Relaxed surfaces of Y2Co2I (P-6m2)

Miller indices refer to the conventional cell with roughly a = 4.0 Å, c = 8.5 Å. A slab's termination, or an adsorbate's site, needn't be the most stable one. Unless it was free, the lattice is the bulk crystal's, which may come from another functional.

A (0001) slab (4 Co, 2 I and 4 Y atoms), relaxed in RPBE:
10
Lattice="3.9944 0 0 0 6.9185 0 0 0 23.9352" pbc="T T F"
I 1.997 5.774 7.846
Y 1.997 3.552 10.22
Y 0 6.819 10.223
Co 0 2.3 11.801
Co 1.997 1.157 11.964
Co 0 4.617 11.971
Co 1.997 5.76 12.134
Y 0 0.093 13.715
Y 1.997 3.36 13.713
I 0 2.314 16.09

A (0001) slab with H added as an adsorbate (8 Co, 1 H, 4 I and 8 Y atoms), relaxed in RPBE with the first 14 atoms held:
21
Lattice="3.9944 6.9185 0 -3.9944 6.9185 0 0 0 23.9352" pbc="T T F"
I -1.997 5.774 6.595
I 1.997 5.774 6.595
Y -1.997 3.552 8.97
Y 1.997 3.552 8.97
Y 0 6.819 8.973
Y 0 13.738 8.973
Co 0 2.3 10.551
Co 0 9.219 10.551
Co 0 4.617 10.721
Co -1.997 8.076 10.714
Co 1.997 8.076 10.714
Co 0 11.535 10.721
Co -1.997 5.76 10.884
Co 1.997 5.76 10.884
Y -1.997 3.479 12.541
Y -3.888 6.939 12.538
Y -0.107 6.939 12.538
Y -1.997 10.265 12.46
H -1.997 5.794 13.473
I 0.009 2.353 14.828
I -0.009 9.272 14.828
